Relaxed point defects in MgZnO2 (P3m1)

Each is one defect in a periodic cell, named by the atoms that it adds and removes. Nearby atoms may have rearranged, and its site needn't be the most stable one. Unless it was free, the lattice is the bulk crystal's, which may come from another functional.

P in place of one O atom (Mg18O35PZn18, charge +2, atomic moments summing to 0.7 μB), loosely relaxed in r2SCAN:
72
Lattice="9.7839 0 0 4.892 8.4731 0 0 0 10.2552" pbc="T T T"
Mg 6.499 0.035 0.039
Mg 3.276 5.65 0.041
Mg 3.278 0.023 0.08
Mg 6.51 5.662 0.075
O 9.772 1.952 0.227
O 3.275 1.912 0.539
O 6.504 1.915 0.535
O 8.172 4.761 0.531
O 11.408 4.751 0.533
O 4.891 4.711 0.587
O 9.792 7.536 0.585
O 6.496 7.57 0.632
O 13.06 7.563 0.574
Zn 9.716 2.243 2.174
Zn 3.282 1.921 2.499
Zn 6.478 1.944 2.499
Zn 8.165 4.839 2.499
Zn 11.406 4.8 2.499
Zn 12.892 7.511 2.53
Zn 9.784 7.553 2.547
Zn 4.892 4.714 2.561
Zn 6.61 7.512 2.63
O 11.406 2.902 2.994
O 8.096 2.962 3.014
O 13.046 5.692 3.149
O 3.295 0.044 3.16
O 6.497 0.06 3.158
O 4.87 2.85 3.177
O 6.521 5.665 3.168
O 9.797 5.698 3.171
P 9.796 0.442 3.506
O 9.785 1.384 4.935
Mg 1.671 2.76 4.957
Mg 8.113 2.77 4.962
Mg 4.889 2.789 5.146
Mg 3.253 5.584 5.127
Mg 6.554 5.57 5.139
Mg 9.795 5.613 5.141
Mg 8.175 8.421 5.143
Mg 11.417 8.429 5.141
O 6.551 1.844 5.648
O 11.4 4.59 5.635
O 3.231 1.837 5.652
O 8.197 4.593 5.652
O 4.898 4.683 5.692
O 9.8 7.495 5.705
O 6.656 7.398 5.848
O 12.973 7.425 5.802
Mg 4.928 8.203 6.051
Zn 3.288 1.855 7.627
Zn 6.49 1.863 7.619
Zn 8.165 4.691 7.622
Zn 11.411 4.681 7.61
Zn 4.901 4.697 7.664
Zn 9.787 7.528 7.671
Zn 6.756 7.391 7.821
Zn 12.844 7.399 7.779
O 4.905 8.417 8.096
Zn 9.779 1.908 8.195
O 1.662 2.805 8.219
O 4.89 2.813 8.24
O 8.117 2.809 8.209
O 9.794 5.63 8.229
O 6.49 0.023 8.331
O 3.253 5.569 8.327
O 3.317 0.024 8.367
O 6.541 5.563 8.359
Mg 4.886 2.848 10.216
Mg 1.724 2.902 10.207
Mg 8.043 2.919 10.19
Mg 9.791 5.681 10.207
Mg 4.895 8.445 10.198

C in place of one O atom (CMg18O35Zn18, charge -2), relaxed in r2SCAN:
72
Lattice="9.7839 0 0 4.892 8.4731 0 0 0 10.2552" pbc="T T T"
Mg 4.899 2.83 0.007
Mg 4.892 8.47 0.286
O 3.275 1.89 0.543
O 6.521 1.888 0.544
O 9.792 1.972 0.458
O 4.898 4.705 0.547
O 8.165 4.713 0.507
O 11.411 4.712 0.509
O 6.605 7.496 0.475
O 9.787 7.525 0.51
O 12.968 7.489 0.469
Zn 9.792 1.816 2.528
Zn 3.227 1.863 2.545
Zn 6.559 1.863 2.548
Zn 8.163 4.705 2.497
Zn 11.399 4.703 2.497
Zn 9.78 7.515 2.498
Zn 4.894 4.751 2.55
Zn 6.487 7.571 2.562
Zn 13.076 7.561 2.559
O 4.893 2.825 3.099
O 8.143 2.874 3.134
O 11.436 2.876 3.142
O 6.568 5.606 3.137
O 9.784 5.646 3.126
O 12.999 5.597 3.138
O 8.22 8.466 3.147
O 11.345 8.462 3.144
C 14.667 8.465 3.069
Mg 4.901 2.827 5.065
Mg 8.188 2.801 5.101
Mg 11.397 2.804 5.108
Mg 9.79 5.647 5.097
Mg 6.529 5.676 5.103
Mg 13.051 5.676 5.104
Mg 4.896 8.471 5.144
Mg 8.135 8.462 5.112
Mg 11.448 8.459 5.11
O 3.276 1.887 5.651
O 6.527 1.885 5.65
O 4.899 4.707 5.65
O 8.162 4.704 5.656
O 11.419 4.705 5.657
O 9.791 7.529 5.659
O 9.793 1.901 5.798
O 6.547 7.521 5.792
O 13.034 7.518 5.796
Zn 3.275 1.885 7.631
Zn 6.522 1.884 7.631
Zn 4.898 4.702 7.631
Zn 8.148 4.701 7.629
Zn 11.426 4.701 7.629
Zn 9.787 7.534 7.631
Zn 9.789 1.851 7.773
Zn 6.501 7.544 7.766
Zn 13.071 7.539 7.771
O 9.788 5.645 8.236
O 3.292 0.02 8.264
O 6.499 0.019 8.264
O 1.669 2.835 8.262
O 4.899 2.826 8.271
O 8.127 2.835 8.266
O 3.27 5.611 8.27
O 6.523 5.617 8.27
O 4.894 8.468 8.435
Mg 3.277 0.01 10.241
Mg 6.513 0.009 10.242
Mg 1.65 2.832 10.237
Mg 8.146 2.832 10.243
Mg 3.266 5.637 10.247
Mg 6.527 5.642 10.249
Mg 9.788 5.65 10.214

C in place of one O atom (CMg18O35Zn18, atomic moments summing to 1.3 μB), relaxed in r2SCAN:
72
Lattice="9.7839 0 0 4.892 8.4731 0 0 0 10.2552" pbc="T T T"
Mg 0.02 0.013 0.036
Mg 1.639 2.83 0.007
Mg 4.892 2.816 0.001
Mg 8.152 2.831 0.001
O 9.786 1.915 0.547
O 8.172 4.716 0.527
O 11.427 4.718 0.535
O 6.553 7.509 0.513
O 9.801 7.535 0.54
O 13.045 7.522 0.528
O 3.262 1.879 0.554
O 6.528 1.885 0.557
O 4.903 4.699 0.553
Zn 3.227 1.863 2.536
Zn 6.525 1.884 2.541
Zn 4.911 4.686 2.538
Zn 8.185 4.724 2.505
Zn 11.411 4.706 2.511
Zn 6.502 7.441 2.513
Zn 9.779 7.534 2.516
Zn 13.014 7.469 2.5
Zn 9.724 1.919 2.57
C 0.027 0.022 3.012
O 4.871 2.797 3.139
O 11.4 2.846 3.142
O 3.263 5.62 3.147
O 9.804 5.662 3.143
O 8.135 8.439 3.128
O 11.425 8.456 3.136
O 8.112 2.885 3.158
O 6.556 5.585 3.154
Mg 6.534 0 5.122
Mg 4.892 2.818 5.115
Mg 8.152 2.843 5.132
Mg 11.413 2.833 5.124
Mg 6.533 5.645 5.13
Mg 3.27 5.651 5.128
Mg 9.794 5.655 5.122
Mg 8.148 8.467 5.114
Mg 9.792 0.022 5.255
O 3.257 1.879 5.663
O 6.528 1.882 5.668
O 9.785 1.913 5.718
O 4.898 4.703 5.665
O 8.169 4.722 5.688
O 11.424 4.714 5.672
O 6.53 7.528 5.708
O 9.789 7.542 5.659
O 13.052 7.533 5.699
Zn 3.261 1.88 7.647
Zn 6.523 1.885 7.65
Zn 4.899 4.694 7.644
Zn 9.789 7.538 7.639
Zn 9.787 1.905 7.703
Zn 8.163 4.709 7.662
Zn 11.422 4.706 7.65
Zn 6.536 7.525 7.7
Zn 13.05 7.53 7.695
O 0.008 0.009 8.29
O 3.277 0.005 8.273
O 6.524 0.005 8.269
O 1.648 2.833 8.282
O 4.892 2.819 8.273
O 8.142 2.83 8.28
O 3.275 5.641 8.264
O 6.523 5.635 8.266
O 9.797 5.658 8.258
Mg 6.529 0.01 10.246
Mg 3.28 5.636 10.239
Mg 6.531 5.631 10.239
Mg 9.798 5.656 10.234
Mg 3.276 0 10.252

C in place of one O atom (CMg18O35Zn18, charge +2), loosely relaxed in r2SCAN:
72
Lattice="9.7839 0 0 4.892 8.4731 0 0 0 10.2552" pbc="T T T"
Mg 3.254 5.578 0.033
Mg 9.718 5.615 0
Mg 8.046 2.798 0.066
Mg 8.104 8.403 0.093
O 9.761 1.79 0.275
O 12.99 7.468 0.433
O 6.448 1.801 0.53
O 8.113 4.673 0.536
O 6.442 7.47 0.481
O 3.215 1.864 0.559
O 4.87 4.643 0.569
O 11.369 4.64 0.55
O 9.735 7.468 0.6
Zn 9.499 1.31 2.305
Zn 3.363 1.789 2.501
Zn 6.427 1.752 2.492
Zn 4.899 4.666 2.536
Zn 8.085 4.687 2.494
Zn 11.403 4.936 2.475
Zn 6.203 7.569 2.489
Zn 13.217 7.592 2.468
Zn 9.704 7.47 2.566
O 8.076 2.728 2.93
O 6.487 5.681 3.118
O 13.053 5.681 3.088
O 11.407 8.35 3.095
O 7.996 8.427 3.08
O 4.87 2.78 3.167
O 9.736 5.565 3.166
C 10.569 2.141 3.746
O 1.839 2.86 3.697
Mg 8.097 2.842 4.89
O 10.079 1.961 5.016
Mg 4.947 2.786 5.139
Mg 6.523 5.639 5.089
Mg 9.783 5.626 5.137
Mg 3.294 5.685 5.07
Mg 8.15 8.443 5.066
Mg 11.415 8.428 5.07
O 6.616 1.844 5.637
O 8.157 4.637 5.629
O 4.887 4.685 5.648
O 9.77 7.514 5.645
O 6.569 7.503 5.708
O 13.043 7.543 5.693
O 3.402 1.782 5.796
O 11.453 4.848 5.785
Mg 4.923 8.466 5.751
Mg 1.895 2.957 5.851
Zn 6.527 1.838 7.626
Zn 4.876 4.675 7.626
Zn 8.117 4.67 7.618
Zn 9.748 7.509 7.62
Zn 6.643 7.419 7.697
Zn 12.907 7.452 7.676
Zn 3.428 1.738 7.763
Zn 11.393 4.883 7.756
O 9.784 0.006 7.945
O 1.656 2.822 8.035
Zn 9.738 1.92 8.187
O 4.935 2.817 8.279
O 8.098 2.823 8.299
O 3.297 5.626 8.323
O 6.5 5.586 8.263
O 9.711 5.64 8.285
O 11.357 8.449 8.264
O 8.157 8.406 8.378
Mg 4.836 8.324 10.075
Mg 1.645 2.802 10.179
Mg 4.874 2.789 10.244
Mg 6.484 5.581 10.243
Mg 11.341 8.403 10.25

C in place of one O atom (CMg18O35Zn18, charge +4), loosely relaxed in r2SCAN:
72
Lattice="9.7839 0 0 4.892 8.4731 0 0 0 10.2552" pbc="T T T"
Mg 4.861 2.818 0.005
Mg 3.257 5.597 0.023
Mg 9.738 5.632 0.006
Mg 8.159 8.441 0.047
O 9.719 1.825 0.251
O 6.471 1.85 0.546
O 8.112 4.705 0.546
O 6.47 7.517 0.541
O 13.044 7.531 0.549
O 3.201 1.876 0.564
O 11.383 4.638 0.57
O 4.875 4.685 0.572
O 9.783 7.497 0.615
Zn 9.435 1.761 2.119
Zn 6.769 7.346 2.425
Zn 12.729 7.347 2.423
Zn 3.365 1.817 2.492
Zn 6.407 1.859 2.498
Zn 4.895 4.67 2.522
Zn 8.115 4.691 2.498
Zn 11.37 4.795 2.497
Zn 9.767 7.488 2.573
O 8.071 2.791 3.01
O 3.234 5.602 3.127
O 8.127 8.463 3.148
O 4.844 2.818 3.174
O 6.49 5.635 3.165
O 9.759 5.584 3.154
O 11.401 8.466 3.155
O 1.717 2.646 3.637
C 10.489 1.877 3.772
O 10.002 1.802 5.017
Mg 8.07 2.844 4.978
Mg 4.919 2.802 5.147
Mg 3.282 5.648 5.111
Mg 6.524 5.62 5.142
Mg 9.787 5.629 5.136
Mg 8.182 8.449 5.133
Mg 11.406 8.456 5.134
O 8.173 4.65 5.636
O 6.572 1.86 5.652
O 4.885 4.69 5.666
O 11.434 4.791 5.746
O 6.581 7.497 5.701
O 9.792 7.502 5.665
O 13.04 7.526 5.657
O 3.38 1.798 5.795
Mg 1.839 2.907 5.819
Mg 4.922 8.396 5.859
Zn 6.488 1.863 7.617
Zn 4.869 4.679 7.63
Zn 8.141 4.701 7.607
Zn 12.889 7.441 7.639
Zn 9.774 7.498 7.627
Zn 11.395 4.87 7.712
Zn 6.692 7.399 7.682
Zn 3.43 1.75 7.751
O 1.642 2.812 8.02
O 4.902 8.462 7.969
Zn 9.729 1.917 8.108
O 8.106 2.828 8.215
O 4.92 2.832 8.308
O 3.28 5.644 8.329
O 6.505 5.587 8.264
O 9.734 5.638 8.3
O 11.385 8.467 8.262
O 8.176 8.409 8.362
Mg 4.873 8.337 10.041
Mg 1.663 2.824 10.11
Mg 7.993 2.874 10.178
Mg 6.482 5.605 10.22
Mg 11.363 8.465 10.222

C in place of one O atom (CMg18O35Zn18, charge +1, atomic moments summing to 2 μB), relaxed in r2SCAN:
72
Lattice="9.7839 0 0 4.892 8.4731 0 0 0 10.2552" pbc="T T T"
O 9.787 1.887 0.539
O 6.531 7.528 0.538
O 13.045 7.529 0.538
O 3.268 1.884 0.553
O 6.527 1.882 0.556
O 4.896 4.708 0.555
O 8.161 4.709 0.552
O 11.417 4.706 0.554
O 9.786 7.529 0.554
Zn 3.276 1.887 2.523
Zn 6.517 1.891 2.527
Zn 9.791 1.995 2.493
Zn 4.899 4.695 2.527
Zn 8.166 4.71 2.52
Zn 11.408 4.711 2.523
Zn 6.626 7.476 2.493
Zn 9.787 7.521 2.523
Zn 12.953 7.474 2.494
C 4.893 8.469 3.026
O 1.636 2.826 3.146
O 8.161 2.824 3.145
O 3.262 5.647 3.145
O 9.788 5.649 3.146
O 6.53 5.65 3.146
O 8.16 8.471 3.147
O 11.417 8.47 3.144
O 4.895 2.824 3.152
Mg 3.273 0.001 5.14
Mg 6.521 0.002 5.137
Mg 1.639 2.83 5.138
Mg 4.897 2.824 5.133
Mg 8.156 2.828 5.135
Mg 3.264 5.644 5.138
Mg 6.53 5.645 5.135
Mg 9.788 5.648 5.13
Mg 4.895 8.472 5.387
O 3.264 1.883 5.667
O 6.531 1.883 5.667
O 9.791 1.9 5.697
O 4.898 4.711 5.666
O 8.159 4.708 5.666
O 11.419 4.709 5.666
O 6.543 7.525 5.696
O 9.79 7.53 5.666
O 13.033 7.523 5.698
Zn 3.269 1.883 7.648
Zn 6.519 1.884 7.648
Zn 4.895 4.7 7.647
Zn 8.159 4.705 7.645
Zn 11.414 4.705 7.645
Zn 9.787 7.525 7.645
Zn 9.784 1.918 7.697
Zn 6.555 7.512 7.696
Zn 13.013 7.512 7.698
O 4.894 8.472 8.232
O 3.275 0.004 8.271
O 6.513 0.005 8.274
O 1.644 2.828 8.272
O 4.895 2.824 8.269
O 8.145 2.829 8.274
O 3.264 5.634 8.272
O 6.527 5.635 8.272
O 9.787 5.646 8.263
Mg 3.278 0.009 10.241
Mg 6.511 0.007 10.243
Mg 1.649 2.829 10.242
Mg 4.898 2.825 10.245
Mg 8.142 2.832 10.243
Mg 3.264 5.631 10.242
Mg 6.526 5.63 10.242
Mg 9.789 5.648 10.238
Mg 4.896 8.471 10.222

C in place of one O atom (CMg18O35Zn18, charge +3, atomic moments summing to 0.6 μB), loosely relaxed in r2SCAN:
72
Lattice="9.7839 0 0 4.892 8.4731 0 0 0 10.2552" pbc="T T T"
Mg 8.024 2.828 0.012
Mg 3.253 5.589 0.039
Mg 9.729 5.624 -0.001
Mg 8.135 8.422 0.068
O 9.737 1.793 0.285
O 6.451 1.823 0.537
O 8.117 4.687 0.539
O 6.455 7.493 0.496
O 13.02 7.503 0.473
O 3.21 1.868 0.563
O 11.374 4.64 0.561
O 4.874 4.666 0.573
O 9.758 7.481 0.601
Zn 9.432 1.447 2.219
Zn 6.507 7.451 2.443
Zn 13.042 7.54 2.447
Zn 3.368 1.809 2.497
Zn 6.402 1.807 2.495
Zn 4.893 4.675 2.532
Zn 8.115 4.681 2.492
Zn 11.388 4.902 2.483
Zn 9.743 7.474 2.561
O 8.078 2.745 2.955
O 6.5 5.648 3.142
O 13.041 5.674 3.094
O 8.065 8.444 3.105
O 11.403 8.406 3.117
O 4.852 2.808 3.18
O 9.744 5.578 3.168
O 1.765 2.744 3.665
C 10.525 1.997 3.77
Mg 8.08 2.839 4.921
O 10.036 1.881 5.029
Mg 6.525 5.623 5.116
Mg 9.787 5.624 5.142
Mg 3.287 5.67 5.078
Mg 8.169 8.447 5.092
Mg 11.409 8.44 5.095
Mg 4.93 2.796 5.152
O 6.593 1.85 5.646
O 8.165 4.635 5.637
O 4.883 4.692 5.657
O 6.577 7.498 5.695
O 9.78 7.507 5.656
O 13.044 7.537 5.672
O 3.387 1.788 5.799
Mg 1.862 2.931 5.844
O 11.45 4.819 5.771
Mg 4.925 8.434 5.81
Zn 6.5 1.854 7.623
Zn 4.868 4.683 7.627
Zn 8.12 4.684 7.617
Zn 9.761 7.503 7.625
Zn 11.397 4.874 7.742
Zn 6.672 7.413 7.679
Zn 12.897 7.447 7.651
Zn 3.427 1.747 7.761
O 0.006 0.004 7.948
O 1.646 2.815 8.039
Zn 9.727 1.926 8.156
O 4.922 2.83 8.293
O 8.092 2.827 8.272
O 3.289 5.64 8.334
O 6.497 5.594 8.262
O 9.72 5.636 8.288
O 11.371 8.459 8.262
O 8.166 8.409 8.369
Mg 4.857 8.329 10.037
Mg 1.644 2.807 10.166
Mg 6.487 5.587 10.231
Mg 11.351 8.432 10.237
Mg 4.866 2.808 10.252

C in place of one O atom (CMg36O71Zn36, charge -1, atomic moments summing to 0.6 μB), relaxed in r2SCAN:
144
Lattice="9.7839 -5.6487 -5.1276 0 11.2975 -5.1276 9.7839 5.6487 5.1276" pbc="T T T"
Mg 9.784 5.647 -10.127
Zn 9.784 1.931 -7.715
Zn 8.154 4.707 -7.693
Zn 11.418 4.708 -7.695
Zn 6.564 7.507 -7.715
Zn 9.786 7.535 -7.69
Zn 13.006 7.508 -7.715
C 9.787 5.649 -7.262
O 9.784 0.017 -7.116
O 8.096 2.763 -7.114
O 11.472 2.762 -7.115
O 6.44 5.63 -7.115
O 13.13 5.631 -7.115
O 4.907 8.464 -7.116
O 14.662 8.465 -7.115
O 8.127 8.555 -7.115
O 11.442 8.555 -7.114
Mg 8.148 -2.803 -5.115
Mg 11.42 -2.803 -5.116
Mg 6.512 0.012 -5.127
Mg 9.784 0.027 -5.14
Mg 8.146 2.835 -5.146
Mg 11.421 2.836 -5.147
Mg 6.528 5.636 -5.147
Mg 13.038 5.637 -5.147
Mg 9.783 5.651 -5.113
Mg 1.647 8.456 -5.117
Mg 4.915 8.459 -5.14
Mg 8.165 8.474 -5.147
Mg 11.401 8.474 -5.146
Mg 14.653 8.459 -5.139
Mg 17.921 8.457 -5.117
Mg 3.285 11.291 -5.118
Mg 16.284 11.291 -5.117
O 9.785 -3.709 -4.604
O 8.152 -0.907 -4.589
O 11.416 -0.907 -4.588
O 6.518 1.893 -4.567
O 9.783 1.91 -4.576
O 13.048 1.894 -4.567
O 4.899 4.698 -4.567
O 14.667 4.698 -4.567
O 3.29 7.512 -4.589
O 6.545 7.518 -4.576
O 13.021 7.518 -4.575
O 16.277 7.513 -4.588
O 1.683 10.326 -4.61
O 4.923 10.339 -4.589
O 14.645 10.34 -4.588
O 17.887 10.326 -4.608
O 8.164 10.354 -4.567
O 11.403 10.354 -4.567
O 8.149 4.705 -4.539
O 11.417 4.705 -4.539
O 9.783 7.538 -4.538
Zn 4.911 -0.948 -2.578
Zn 8.153 -0.895 -2.603
Zn 11.416 -0.895 -2.602
Zn 14.66 -0.947 -2.577
Zn 3.266 1.886 -2.567
Zn 6.526 1.907 -2.585
Zn 9.785 1.917 -2.591
Zn 13.042 1.907 -2.585
Zn 16.303 1.885 -2.566
Zn 1.634 4.725 -2.577
Zn 4.914 4.698 -2.585
Zn 8.158 4.71 -2.568
Zn 11.41 4.71 -2.567
Zn 14.653 4.698 -2.585
Zn 17.934 4.724 -2.576
Zn 3.301 7.509 -2.603
Zn 6.552 7.515 -2.591
Zn 9.784 7.527 -2.567
Zn 13.016 7.514 -2.591
Zn 16.267 7.508 -2.602
Zn 4.933 10.333 -2.602
Zn 8.173 10.341 -2.585
Zn 11.395 10.341 -2.585
Zn 14.635 10.333 -2.602
Zn 6.51 13.168 -2.577
Zn 9.784 13.175 -2.567
Zn 13.059 13.168 -2.577
O 3.279 0 -1.976
O 6.521 0.031 -1.974
O 9.785 0.039 -1.976
O 13.049 0.032 -1.974
O 16.292 0 -1.974
O 1.639 2.838 -1.974
O 4.897 2.827 -1.956
O 14.672 2.827 -1.957
O 17.93 2.837 -1.973
O 3.287 5.631 -1.974
O 16.281 5.63 -1.974
O 4.926 8.453 -1.976
O 14.642 8.453 -1.976
O 6.552 11.285 -1.973
O 9.784 11.293 -1.956
O 13.017 11.284 -1.973
O 8.146 14.108 -1.975
O 11.423 14.108 -1.975
O 8.155 2.833 -1.945
O 11.414 2.833 -1.944
O 6.531 5.646 -1.944
O 9.784 5.649 -1.935
O 13.037 5.645 -1.944
O 8.16 8.468 -1.944
O 11.408 8.468 -1.944
Mg 6.539 0.002 0.002
Mg 9.784 0.007 0.001
Mg 13.029 0.001 0.002
Mg 4.891 2.824 0.024
Mg 8.154 2.829 0.035
Mg 11.413 2.828 0.036
Mg 14.677 2.823 0.023
Mg 6.527 5.647 0.036
Mg 9.784 5.648 0.044
Mg 13.041 5.647 0.036
Mg 3.27 5.662 0.002
Mg 4.897 8.469 0.002
Mg 8.156 8.47 0.036
Mg 11.411 8.469 0.036
Mg 14.669 8.469 0.002
Mg 6.516 11.282 0.003
Mg 9.783 11.298 0.024
Mg 13.05 11.282 0.002
O 3.26 1.882 0.549
O 16.308 1.882 0.549
O 9.784 13.181 0.549
O 6.524 1.881 0.564
O 9.783 1.882 0.573
O 13.044 1.88 0.564
O 4.89 4.71 0.564
O 8.155 4.708 0.594
O 11.412 4.708 0.594
O 14.677 4.708 0.563
O 6.521 7.532 0.573
O 9.783 7.529 0.593
O 13.045 7.532 0.573
O 8.15 10.355 0.565
O 11.416 10.355 0.564
Zn 8.162 4.712 2.592
Zn 11.408 4.712 2.594
Zn 9.785 7.522 2.592
O 9.785 5.649 3.22
